Relaxed structures: P4/mmm FePt(101) on P-3m1 CaMg2Bi2(0001)

3 cells of FePt(101) on 2 of CaMg2Bi2(0001), with [10-1] along [11-20]; the film is strained by +2.8% and +0.2% in the plane and −1.7% along its normal. The learned potential PET-MAD placed the film on the substrate, for up to three pairs of terminations. DFT then relaxed up to 6 Å on each side of the interface, with the rest of the substrate held and the rest of the film rigid, and the same atoms of each slab alone.

The interface (12 Bi, 6 Ca, 18 Fe, 12 Mg and 18 Pt atoms), relaxed in r2SCAN+rVV10:
66
Lattice="4.7341 0 0 0 8.1997 0 0 0 48" pbc="T T F"
Mg 2.366 1.37 7.295
Mg 4.733 5.47 7.295
Bi 0.001 2.736 7.915
Bi 2.368 6.836 7.915
Ca 0.005 0.002 9.883
Ca 2.372 4.101 9.883
Bi 2.367 1.367 11.743
Bi 0 5.466 11.743
Mg 0 2.733 12.736
Mg 2.367 6.833 12.736
Mg 2.367 1.367 14.705
Mg 0 5.466 14.705
Bi 0 2.733 15.698
Bi 2.367 6.833 15.698
Ca 0 0 17.546
Ca 2.367 4.1 17.546
Bi 2.367 1.367 19.394
Bi 0 5.466 19.394
Mg 0 2.733 20.387
Mg 2.367 6.833 20.387
Mg 2.367 1.367 22.356
Mg 0 5.466 22.356
Bi 4.732 2.731 23.36
Bi 2.371 6.832 23.357
Ca 0.002 0.001 25.195
Ca 2.369 4.095 25.2
Bi 2.351 1.369 27.127
Bi 0.022 5.473 27.08
Mg 2.385 6.831 27.74
Mg 4.733 2.748 27.793
Pt 0.918 1.369 29.829
Pt 0.913 4.15 29.871
Pt 0.932 6.845 29.899
Fe 3.268 0.101 30.005
Fe 3.175 2.731 30.035
Fe 3.256 5.447 30.048
Fe 1.668 0.015 32.021
Fe 1.657 2.76 32.017
Pt 4.095 1.389 32.086
Pt 4.037 4.116 32.102
Fe 1.65 5.487 32.066
Pt 4.007 6.859 32.083
Fe 0.041 0.011 34.227
Pt 2.389 1.388 34.224
Fe 0.033 2.756 34.244
Fe 0.037 5.499 34.221
Pt 2.381 4.121 34.252
Pt 2.38 6.856 34.257
Fe 3.054 0.021 36.412
Pt 0.687 1.388 36.412
Fe 3.054 2.755 36.412
Pt 0.687 4.121 36.412
Fe 3.054 5.488 36.412
Pt 0.687 6.854 36.412
Fe 1.393 0.021 38.572
Pt 3.76 1.388 38.572
Fe 1.393 2.755 38.572
Pt 3.76 4.121 38.572
Fe 1.393 5.488 38.572
Pt 3.76 6.854 38.572
Fe 4.466 0.021 40.733
Pt 2.099 1.388 40.733
Fe 4.466 2.755 40.733
Pt 2.099 4.121 40.733
Fe 4.466 5.488 40.733
Pt 2.099 6.854 40.733

The strained slab of P4/mmm FePt(101) alone (18 Fe and 18 Pt atoms), relaxed in r2SCAN+rVV10:
36
Lattice="4.7341 0 0 0 8.1997 0 0 0 24" pbc="T T F"
Fe 3.352 0.038 6.525
Fe 3.352 2.771 6.525
Fe 3.352 5.505 6.525
Pt 1.02 1.405 6.666
Pt 1.02 4.138 6.666
Pt 1.02 6.871 6.666
Pt 3.757 1.405 8.703
Pt 3.757 4.138 8.703
Pt 3.757 6.871 8.703
Fe 1.377 0.038 8.81
Fe 1.377 2.771 8.81
Fe 1.377 5.505 8.81
Fe 4.462 0.038 10.924
Pt 2.126 1.405 10.92
Fe 4.462 2.771 10.924
Pt 2.126 4.138 10.92
Fe 4.462 5.505 10.924
Pt 2.126 6.871 10.92
Fe 2.859 0.038 13.08
Pt 0.492 1.405 13.08
Fe 2.859 2.771 13.08
Pt 0.492 4.138 13.08
Fe 2.859 5.505 13.08
Pt 0.492 6.871 13.08
Fe 1.198 0.038 15.241
Pt 3.565 1.405 15.241
Fe 1.198 2.771 15.241
Pt 3.565 4.138 15.241
Fe 1.198 5.505 15.241
Pt 3.565 6.871 15.241
Fe 4.271 0.038 17.401
Pt 1.903 1.405 17.401
Fe 4.271 2.771 17.401
Pt 1.903 4.138 17.401
Fe 4.271 5.505 17.401
Pt 1.903 6.871 17.401
